Relaxed crystal structures

La2Te3 (R-3c), relaxed in r2SCAN+D4:
{"group": "R-3c", "cell": {"a": 12.578, "c": 15.124}, "sites": [["La", "6a", 0, 0, 0.25], ["Te", "36f", 0.2017, 0.03, 0.1114], ["La", "18e", 0.3858, 0, 0.25]]}

La3YTe6 (R-3c), relaxed in r2SCAN+D4:
{"group": "R-3c", "cell": {"a": 12.513, "c": 14.829}, "sites": [["Y", "6a", 0, 0, 0.25], ["Te", "36f", 0.1976, 0.0283, 0.1153], ["La", "18e", 0.388, 0, 0.25]]}

YAc3Te6 (R-3c), relaxed in r2SCAN+D4:
{"group": "R-3c", "cell": {"a": 12.788, "c": 15.084}, "sites": [["Y", "6a", 0, 0, 0.25], ["Te", "36f", 0.1945, 0.0281, 0.1168], ["Ac", "18e", 0.388, 0, 0.25]]}

LuAc3Te6 (R-3c), relaxed in r2SCAN+D4:
{"group": "R-3c", "cell": {"a": 12.761, "c": 14.97}, "sites": [["Lu", "6a", 0, 0, 0.25], ["Te", "36f", 0.1928, 0.0278, 0.1182], ["Ac", "18e", 0.3887, 0, 0.25]]}

Lu2Te3 (Fddd), relaxed in r2SCAN+D4:
{"group": "Fddd", "origin": 2, "cell": {"a": 8.534, "b": 12.053, "c": 25.533}, "sites": [["Lu", "16g", 0.125, 0.125, 0.0424], ["Lu", "16g", 0.125, 0.125, 0.3754], ["Te", "16e", 0.377, 0.125, 0.125], ["Te", "32h", 0.3762, 0.1248, 0.4579]]}

LaAc3Te6 (R-3c), relaxed in r2SCAN+D4:
{"group": "R-3c", "cell": {"a": 12.852, "c": 15.385}, "sites": [["La", "6a", 0, 0, 0.25], ["Te", "36f", 0.1984, 0.0292, 0.1131], ["Ac", "18e", 0.3861, 0, 0.25]]}

Ac3BiTe6 (R-3c), relaxed in r2SCAN+D4:
{"group": "R-3c", "cell": {"a": 12.771, "c": 15.403}, "sites": [["Bi", "6a", 0, 0, 0.25], ["Te", "36f", 0.1984, 0.0276, 0.1162], ["Ac", "18e", 0.3902, 0, 0.25]]}

Li3IrTe6 (R-3m), relaxed in r2SCAN+D4:
{"group": "R-3m", "cell": {"a": 11.316, "c": 7.112}, "sites": [["Li", "9d", 0.5, 0, 0.5], ["Ir", "3b", 0, 0, 0.5], ["Te", "18h", 0.1035, 0.8965, 0.2472]]}

Ac3ScTe6 (R-3c), relaxed in r2SCAN+D4:
{"group": "R-3c", "cell": {"a": 12.699, "c": 14.828}, "sites": [["Sc", "6a", 0, 0, 0.25], ["Te", "36f", 0.1901, 0.0274, 0.12], ["Ac", "18e", 0.3892, 0, 0.25]]}
